Relaxed structures from a DFT study of interstitial B at the coincidence interface of NiAl(110) with two sheets of graphene

They can include metastable forms and reference structures, such as a clean host or a free molecule. Learned potentials proposed many of the starting structures, and made any amorphous part.

A periodic cell (Al54BC80Ni54), relaxed in r2SCAN+rVV10 with the first 58 atoms held:
189
Lattice="8.5725 0 0 0 12.1234 0 -4.1205 0 20.717" pbc="T T T"
C -2.242 1.199 15.523
C -0.816 1.199 15.523
C 2.044 1.199 15.521
C 3.47 1.199 15.521
C -2.959 2.412 15.52
C -0.099 2.412 15.523
C 1.327 2.412 15.523
C 4.187 2.412 15.52
C -2.242 3.624 15.518
C -0.817 3.624 15.521
C 2.045 3.624 15.52
C 3.47 3.624 15.517
C -2.959 4.836 15.518
C -0.098 4.836 15.52
C 1.327 4.836 15.518
C 4.188 4.836 15.517
C -2.242 6.049 15.521
C -0.816 6.049 15.519
C 2.044 6.049 15.517
C 3.47 6.049 15.518
C -2.959 7.262 15.518
C -0.098 7.261 15.52
C 1.327 7.261 15.518
C 4.188 7.262 15.517
C -2.242 8.473 15.518
C -0.817 8.473 15.521
C 2.045 8.473 15.52
C 3.47 8.473 15.517
C -2.959 9.685 15.52
C -0.099 9.686 15.523
C 1.327 9.686 15.523
C 4.187 9.686 15.52
C -2.242 10.898 15.523
C -0.816 10.898 15.523
C 2.044 10.899 15.521
C 3.47 10.899 15.521
C -2.96 12.11 15.522
C -0.098 12.11 15.523
C 1.327 12.11 15.521
C 4.188 12.11 15.52
Al -2.02 2.006 19.077
Al 0.838 2.009 19.075
Al 3.696 2.007 19.075
Al -2.019 6.049 19.073
Al 0.839 6.049 19.079
Al 3.695 6.049 19.073
Al -2.02 10.091 19.077
Al 0.838 10.088 19.075
Al 3.696 10.09 19.075
Ni -3.449 4.03 19.255
Ni -0.593 4.028 19.253
Ni 2.267 4.027 19.254
Ni -3.449 8.068 19.255
Ni -0.593 8.07 19.253
Ni 2.267 8.07 19.254
Ni -3.45 12.11 19.255
Ni -0.588 12.11 19.254
Ni 2.263 12.11 19.255
Al 4.957 4.029 0.449
Al 2.097 8.069 0.448
Al 4.957 8.069 0.445
Al 7.817 8.069 0.448
Ni 0.671 2.007 0.476
Ni 3.533 2.007 0.474
Ni 6.381 2.007 0.474
Al 2.102 4.026 0.451
Al 7.812 4.026 0.452
Ni 0.671 6.045 0.471
Ni 3.526 6.051 0.472
Ni 6.388 6.051 0.472
Ni 0.67 10.092 0.471
Ni 3.528 10.087 0.472
Ni 6.387 10.087 0.472
Al 2.102 12.111 0.451
Al 4.957 12.109 0.451
Al 7.812 12.111 0.451
Al 2.113 2.006 2.484
Al 4.956 2.007 2.493
Al 7.799 2.007 2.484
Ni 0.67 4.019 2.465
Ni 3.535 4.029 2.469
Ni 6.377 4.029 2.469
Al 2.097 6.045 2.478
Al 4.956 6.048 2.475
Al 7.816 6.045 2.478
Ni 0.67 8.068 2.463
Ni 3.526 8.069 2.459
Ni 6.386 8.068 2.459
Al 2.097 10.092 2.478
Al 4.956 10.089 2.476
Al 7.815 10.092 2.478
Ni 0.67 12.118 2.464
Ni 3.535 12.108 2.47
Ni 6.377 12.107 2.47
Ni 0.668 2.006 4.471
Ni 3.554 2.006 4.541
Ni 6.357 2.006 4.541
Al -0.769 4.028 4.492
Al 2.107 4.029 4.491
Al 4.955 4.028 4.524
Ni 0.669 6.048 4.501
Ni 3.533 6.061 4.493
Ni 6.379 6.061 4.493
Al -0.756 8.068 4.489
Al 2.094 8.067 4.489
Al 4.955 8.068 4.484
Ni 0.669 10.087 4.5
Ni 3.532 10.074 4.493
Ni 6.378 10.074 4.493
Al -0.769 12.106 4.492
Al 2.106 12.107 4.491
Al 4.956 12.107 4.524
Ni 3.508 0.001 6.536
Ni 6.401 0.001 6.537
Al -0.732 2.006 6.476
Al 2.064 2.005 6.472
Ni 0.668 4.041 6.487
Ni 3.509 4.009 6.537
Ni 6.4 4.01 6.537
Al 4.954 6.034 6.511
Al -0.764 6.052 6.508
Al 2.101 6.052 6.506
Ni 0.669 8.067 6.508
Ni 3.533 8.067 6.499
Ni 6.376 8.067 6.499
Al -0.764 10.082 6.505
Al 2.1 10.082 6.506
Al 4.955 10.1 6.512
Ni 0.667 12.093 6.487
Al 4.954 2.005 6.653
Ni 0.666 2.005 8.415
Ni 0.671 6.087 8.424
Ni 3.519 6.062 8.418
Ni 6.386 6.062 8.42
Ni 0.665 10.048 8.424
Ni 3.518 10.07 8.418
Ni 6.393 10.072 8.42
Ni 3.21 2.005 8.536
Ni 6.692 2.008 8.546
Al -0.712 4.092 8.637
Al 2.049 4.09 8.639
Al 4.953 4.099 8.631
Al -0.771 8.065 8.619
Al 2.107 8.068 8.623
Al 4.955 8.068 8.618
Al -0.714 12.045 8.641
Al 2.049 12.043 8.638
Al 4.952 12.031 8.628
B 4.949 2.002 9.125
C -2.185 1.191 12.214
C 0.677 1.192 12.198
C 2.101 1.192 12.202
C 4.964 1.191 12.217
C -1.466 2.403 12.21
C -0.042 2.403 12.202
C 2.821 2.403 12.209
C 4.244 2.403 12.217
C -2.185 3.615 12.205
C 0.677 3.615 12.194
C 2.102 3.615 12.195
C 4.963 3.616 12.206
C -1.467 4.828 12.187
C -0.042 4.828 12.184
C 2.82 4.828 12.187
C 4.245 4.828 12.191
C -2.186 6.04 12.178
C 0.677 6.04 12.175
C 2.101 6.04 12.179
C 4.963 6.04 12.181
C -1.467 7.252 12.171
C -0.042 7.252 12.171
C 2.82 7.252 12.173
C 4.244 7.252 12.173
C -2.185 8.465 12.171
C 0.676 8.465 12.172
C 2.101 8.465 12.171
C 4.963 8.465 12.169
C -1.466 9.678 12.176
C -0.042 9.678 12.177
C 2.82 9.678 12.177
C 4.244 9.678 12.177
C -2.185 10.889 12.186
C 0.677 10.889 12.183
C 2.101 10.889 12.185
C 4.963 10.889 12.188
C -1.467 12.102 12.196
C -0.041 12.102 12.191
C 2.82 12.102 12.195
C 4.245 12.102 12.202

A periodic cell (Al54C80Ni54), relaxed in r2SCAN+rVV10 with the first 58 atoms held:
188
Lattice="8.5725 0 0 0 12.1234 0 -4.1205 0 20.717" pbc="T T T"
C -2.242 1.199 15.523
C -0.816 1.199 15.523
C 2.044 1.199 15.521
C 3.47 1.199 15.521
C -2.959 2.412 15.52
C -0.099 2.412 15.523
C 1.327 2.412 15.523
C 4.187 2.412 15.52
C -2.242 3.624 15.518
C -0.817 3.624 15.521
C 2.045 3.624 15.52
C 3.47 3.624 15.517
C -2.959 4.836 15.518
C -0.098 4.836 15.52
C 1.327 4.836 15.518
C 4.188 4.836 15.517
C -2.242 6.049 15.521
C -0.816 6.049 15.519
C 2.044 6.049 15.517
C 3.47 6.049 15.518
C -2.959 7.262 15.518
C -0.098 7.261 15.52
C 1.327 7.261 15.518
C 4.188 7.262 15.517
C -2.242 8.473 15.518
C -0.817 8.473 15.521
C 2.045 8.473 15.52
C 3.47 8.473 15.517
C -2.959 9.685 15.52
C -0.099 9.686 15.523
C 1.327 9.686 15.523
C 4.187 9.686 15.52
C -2.242 10.898 15.523
C -0.816 10.898 15.523
C 2.044 10.899 15.521
C 3.47 10.899 15.521
C -2.96 12.11 15.522
C -0.098 12.11 15.523
C 1.327 12.11 15.521
C 4.188 12.11 15.52
Al -2.02 2.006 19.077
Al 0.838 2.009 19.075
Al 3.696 2.007 19.075
Al -2.019 6.049 19.073
Al 0.839 6.049 19.079
Al 3.695 6.049 19.073
Al -2.02 10.091 19.077
Al 0.838 10.088 19.075
Al 3.696 10.09 19.075
Ni -3.449 4.03 19.255
Ni -0.593 4.028 19.253
Ni 2.267 4.027 19.254
Ni -3.449 8.068 19.255
Ni -0.593 8.07 19.253
Ni 2.267 8.07 19.254
Ni -3.45 12.11 19.255
Ni -0.588 12.11 19.254
Ni 2.263 12.11 19.255
Ni 0.672 2.007 0.474
Ni 3.53 2.008 0.474
Ni 6.387 2.008 0.474
Al 2.101 4.028 0.451
Al 4.958 4.028 0.45
Al 7.816 4.028 0.451
Ni 0.672 6.049 0.474
Ni 3.529 6.049 0.474
Ni 6.388 6.049 0.474
Al 2.101 8.069 0.451
Al 4.958 8.069 0.451
Al 7.815 8.069 0.452
Ni 0.672 10.09 0.474
Ni 3.53 10.09 0.475
Ni 6.387 10.09 0.474
Al 2.101 12.11 0.451
Al 4.958 12.11 0.453
Al 7.815 12.11 0.451
Al 2.1 2.008 2.485
Al 4.958 2.008 2.485
Al 7.816 2.008 2.485
Ni 0.672 4.028 2.467
Ni 3.529 4.028 2.467
Ni 6.387 4.028 2.467
Al 2.1 6.049 2.485
Al 4.958 6.049 2.485
Al 7.816 6.049 2.485
Ni 0.672 8.069 2.467
Ni 3.529 8.069 2.467
Ni 6.387 8.069 2.467
Al 2.101 10.09 2.485
Al 4.958 10.09 2.486
Al 7.815 10.09 2.485
Ni 0.672 12.11 2.467
Ni 3.529 12.11 2.468
Ni 6.387 12.11 2.467
Ni 0.672 2.008 4.515
Ni 3.529 2.007 4.515
Ni 6.387 2.008 4.515
Al -0.757 4.028 4.497
Al 2.101 4.028 4.497
Al 4.958 4.028 4.497
Ni 0.671 6.049 4.515
Ni 3.529 6.049 4.515
Ni 6.387 6.049 4.515
Al -0.757 8.069 4.498
Al 2.101 8.069 4.497
Al 4.958 8.069 4.497
Ni 0.672 10.09 4.515
Ni 3.529 10.09 4.516
Ni 6.387 10.09 4.516
Al -0.757 12.111 4.497
Al 2.1 12.111 4.498
Al 4.958 12.111 4.498
Al -0.757 2.008 6.531
Al 2.1 2.008 6.531
Al 4.958 2.008 6.531
Ni 0.672 4.028 6.509
Ni 3.529 4.028 6.509
Ni 6.386 4.028 6.508
Al -0.757 6.049 6.532
Al 2.1 6.049 6.53
Al 4.958 6.049 6.53
Ni 0.672 8.069 6.509
Ni 3.529 8.07 6.509
Ni 6.386 8.069 6.509
Al -0.757 10.09 6.531
Al 2.1 10.09 6.532
Al 4.958 10.09 6.532
Ni 0.671 12.11 6.509
Ni 3.529 12.111 6.508
Ni 6.387 12.11 6.509
Ni 0.67 2.007 8.445
Ni 3.53 2.009 8.443
Ni 6.388 2.007 8.444
Ni 0.675 6.049 8.446
Ni 3.529 6.049 8.443
Ni 6.383 6.049 8.446
Ni 0.67 10.091 8.445
Ni 3.529 10.088 8.444
Ni 6.388 10.091 8.445
Al -0.757 4.03 8.622
Al 2.101 4.027 8.626
Al 4.958 4.027 8.627
Al -0.757 8.067 8.622
Al 2.1 8.07 8.627
Al 4.958 8.07 8.627
Al -0.757 12.111 8.628
Al 2.102 12.111 8.624
Al 4.957 12.111 8.624
C -2.181 1.192 12.182
C 0.681 1.192 12.181
C 2.105 1.192 12.184
C 4.967 1.192 12.184
C -1.462 2.404 12.181
C -0.038 2.404 12.182
C 2.824 2.404 12.182
C 4.248 2.404 12.183
C -2.181 3.616 12.181
C 0.681 3.616 12.181
C 2.106 3.617 12.181
C 4.967 3.617 12.18
C -1.462 4.829 12.179
C -0.038 4.829 12.18
C 2.824 4.83 12.182
C 4.248 4.83 12.182
C -2.181 6.041 12.179
C 0.681 6.041 12.179
C 2.105 6.041 12.184
C 4.967 6.041 12.183
C -1.462 7.254 12.179
C -0.038 7.254 12.18
C 2.824 7.253 12.182
C 4.249 7.253 12.183
C -2.181 8.466 12.182
C 0.681 8.466 12.181
C 2.105 8.466 12.181
C 4.967 8.466 12.18
C -1.462 9.679 12.182
C -0.038 9.679 12.182
C 2.824 9.679 12.183
C 4.248 9.679 12.183
C -2.181 10.89 12.182
C 0.681 10.89 12.181
C 2.105 10.89 12.184
C 4.967 10.89 12.184
C -1.462 12.103 12.18
C -0.038 12.103 12.18
C 2.824 12.103 12.184
C 4.249 12.103 12.184
